Relaxed crystal structures

Au2BrCl (Cmm2), relaxed in r2SCAN+rVV10:
{"group": "Cmm2", "cell": {"a": 5.843, "b": 5.932, "c": 6.004}, "sites": [["Au", "4d", 0.2494, 0, 0], ["Cl", "2a", 0, 0, 0.3091], ["Br", "2b", 0, 0.5, 0.6707]]}

Au3ScCl6 (C2/m), relaxed in r2SCAN+rVV10:
{"group": "C2/m", "cell": {"a": 6.07, "b": 10.682, "c": 7.709, "beta": 108.14}, "sites": [["Sc", "2a", 0, 0, 0], ["Au", "2d", 0.5, 0, 0.5], ["Au", "4h", 0, 0.1453, 0.5], ["Cl", "4i", 0.4162, 0, 0.1891], ["Cl", "8j", 0.9083, 0.1681, 0.1893]]}

MgAu2Cl4 (C2/m), relaxed in r2SCAN+rVV10:
{"group": "C2/m", "cell": {"a": 14.795, "b": 3.629, "c": 6.04, "beta": 78.31}, "sites": [["Mg", "2a", 0, 0, 0], ["Au", "4i", 0.2773, 0, 0.798], ["Cl", "4i", 0.1358, 0, 0.6934], ["Cl", "4i", 0.0639, 0.5, 0.2114]]}

LiAuCl2 (R-3m), relaxed in r2SCANh:
{"group": "R-3m", "cell": {"a": 3.692, "c": 21.817}, "sites": [["Li", "3a", 0, 0, 0], ["Au", "3b", 0, 0, 0.5], ["Cl", "6c", 0, 0, 0.3951]]}

LiAuCl2 (Ibam), relaxed in r2SCAN+rVV10:
{"group": "Ibam", "cell": {"a": 6.391, "b": 8.883, "c": 6.112}, "sites": [["Li", "4a", 0, 0, 0.25], ["Au", "4d", 0.5, 0, 0], ["Cl", "8j", 0.1982, 0.1443, 0]]}

LiAuCl2 (P63/mmc), relaxed in r2SCAN+rVV10:
{"group": "P6_3/mmc", "cell": {"a": 3.612, "c": 14.571}, "sites": [["Li", "2a", 0, 0, 0], ["Au", "2c", "1/3", "2/3", 0.25], ["Cl", "4f", "1/3", "2/3", 0.0929]]}
